Relaxed crystal structures

GaRuO4 (I41md), relaxed in r2SCANh:
{"group": "I4_1md", "cell": {"a": 6.404, "c": 5.981}, "sites": [["Ru", "4a", 0, 0, 0], ["Ga", "4a", 0, 0, 0.5104], ["O", "8b", 0, 0.1937, 0.2529], ["O", "8b", 0, 0.1963, 0.764]]}
